Relaxed structures from a DFT study of these cases:
- Sn in place of one Mo atom in the top plane of the Mo(111) surface
- Sn in place of one Mo atom 0.7 Å below the Mo(111) surface
- Sn in place of one Mo atom 2.5 Å below the Mo(111) surface
- Sn in place of one Mo atom 5.2 Å below the Mo(111) surface

They can include metastable forms, forms that only their symmetry keeps from distorting, and reference structures, such as a clean host or a free molecule. Many lattices were held, and may come from another functional. Learned potentials proposed many of the starting structures, and made any amorphous part.

A slab (35 Mo and 1 Sn atoms), relaxed in rev-vdW-DF2 with the first 9 atoms held:
36
Lattice="7.7127 0 0 -3.8564 6.6794 0 0 0 23.5" pbc="T T F"
Mo 2.571 0 5.5
Mo -1.286 2.227 5.5
Mo 2.571 4.453 5.5
Mo 5.142 0 6.409
Mo 1.286 2.227 6.409
Mo -2.571 4.453 6.409
Mo 0 0 7.318
Mo 3.856 2.227 7.318
Mo 0 4.453 7.318
Mo 2.572 0.002 8.076
Mo 6.425 2.226 8.076
Mo 2.572 4.451 8.076
Mo 5.141 0.002 9.065
Mo 1.288 2.226 9.065
Mo 5.141 4.451 9.065
Mo 0 0 9.956
Mo 3.856 2.226 9.97
Mo 0 4.453 9.956
Mo -1.285 2.226 10.904
Mo 2.57 4.453 10.904
Mo -1.286 6.679 10.904
Mo 1.268 2.227 11.804
Mo -2.562 4.468 11.804
Mo 1.294 6.664 11.804
Mo 0 -0.001 12.714
Mo 3.856 2.226 12.701
Mo -0.001 4.453 12.715
Mo 2.599 0.049 13.647
Mo 6.37 2.226 13.647
Mo 2.599 4.403 13.647
Mo 1.225 2.225 14.42
Mo -2.54 4.506 14.42
Mo 1.315 6.626 14.42
Mo 7.712 0 15.165
Mo 0.001 4.452 15.165
Sn 3.855 2.225 15.622

A slab (35 Mo and 1 Sn atoms), relaxed in rev-vdW-DF2 with the first 9 atoms held:
36
Lattice="7.7127 0 0 -3.8564 6.6794 0 0 0 23.5" pbc="T T F"
Mo 2.571 0 5.5
Mo -1.286 2.227 5.5
Mo 2.571 4.453 5.5
Mo 5.142 0 6.409
Mo 1.286 2.227 6.409
Mo -2.571 4.453 6.409
Mo 0 0 7.318
Mo 3.856 2.227 7.318
Mo 0 4.453 7.318
Mo 2.573 0 8.072
Mo 6.426 2.225 8.072
Mo 2.57 4.455 8.073
Mo 5.142 0 9.075
Mo 1.286 2.226 9.051
Mo -2.571 4.453 9.051
Mo 0.007 0 9.956
Mo 3.853 2.232 9.956
Mo -0.003 4.447 9.956
Mo 2.566 0 10.888
Mo -1.283 2.231 10.888
Mo 2.574 4.448 10.888
Mo 5.142 0 11.773
Mo 1.286 2.226 11.785
Mo -2.571 4.453 11.785
Mo 7.69 0 12.698
Mo 3.868 2.206 12.698
Mo 0.012 4.473 12.698
Mo 2.573 0 13.669
Mo 6.427 2.225 13.669
Mo 2.57 4.455 13.669
Mo 1.285 2.227 14.411
Mo -2.571 4.453 14.411
Sn 5.142 0.001 14.94
Mo 0.205 0 15.166
Mo 3.754 2.403 15.166
Mo -0.102 4.277 15.165

A slab (35 Mo and 1 Sn atoms), relaxed in rev-vdW-DF2 with the first 9 atoms held:
36
Lattice="7.7127 0 0 -3.8564 6.6794 0 0 0 23.5" pbc="T T F"
Mo 2.571 0 5.5
Mo -1.286 2.227 5.5
Mo 2.571 4.453 5.5
Mo 5.142 0 6.409
Mo 1.286 2.227 6.409
Mo -2.571 4.453 6.409
Mo 0 0 7.318
Mo 3.856 2.227 7.318
Mo 0 4.453 7.318
Mo 2.569 0.003 8.073
Mo 6.426 2.223 8.073
Mo 2.575 4.453 8.073
Mo 5.148 0.01 9.061
Mo 1.291 2.216 9.061
Mo 5.13 4.453 9.061
Mo 0 4.453 9.913
Mo 0 0 9.961
Mo 3.856 2.227 9.961
Mo -1.283 2.232 10.91
Mo 2.565 4.453 10.91
Mo -1.283 6.674 10.91
Mo 5.178 0.063 11.799
Mo 1.322 2.164 11.799
Mo 5.069 4.453 11.799
Mo 0 0 12.734
Mo 3.856 2.227 12.734
Sn 0 4.453 12.694
Mo 2.538 0.056 13.8
Mo 6.395 2.171 13.8
Mo 2.636 4.453 13.8
Mo 1.258 2.274 14.477
Mo -2.517 4.453 14.477
Mo 1.258 6.632 14.477
Mo 0 0 15.185
Mo 3.856 2.226 15.185
Mo 0.001 4.455 15.379

A slab (35 Mo and 1 Sn atoms), relaxed in rev-vdW-DF2 with the first 9 atoms held:
36
Lattice="7.7127 0 0 -3.8564 6.6794 0 0 0 23.5" pbc="T T F"
Mo 2.571 0 5.5
Mo -1.286 2.227 5.5
Mo 2.571 4.453 5.5
Mo 5.142 0 6.409
Mo 1.286 2.227 6.409
Mo -2.571 4.453 6.409
Mo 0 0 7.318
Mo 3.856 2.227 7.318
Mo 0 4.453 7.318
Mo -1.284 2.226 8.09
Mo 2.57 4.454 8.09
Mo -1.286 6.678 8.09
Mo 1.243 2.226 9.029
Mo -2.55 4.489 9.029
Mo 1.306 6.643 9.029
Mo 0 0 9.998
Mo 0 4.453 9.998
Sn 3.856 2.226 10.071
Mo -1.201 2.226 10.943
Mo 2.529 4.526 10.943
Mo -1.328 6.606 10.943
Mo 5.136 0.011 11.863
Mo 1.298 2.226 11.863
Mo 5.136 4.442 11.863
Mo 0 0 12.774
Mo 0 4.453 12.774
Mo 3.856 2.226 12.85
Mo 2.571 0 13.751
Mo -1.286 2.226 13.751
Mo 2.571 4.453 13.751
Mo 1.28 2.226 14.502
Mo -2.568 4.458 14.502
Mo 1.289 6.674 14.502
Mo 0 0 15.228
Mo 0 4.453 15.228
Mo 3.857 2.227 15.273
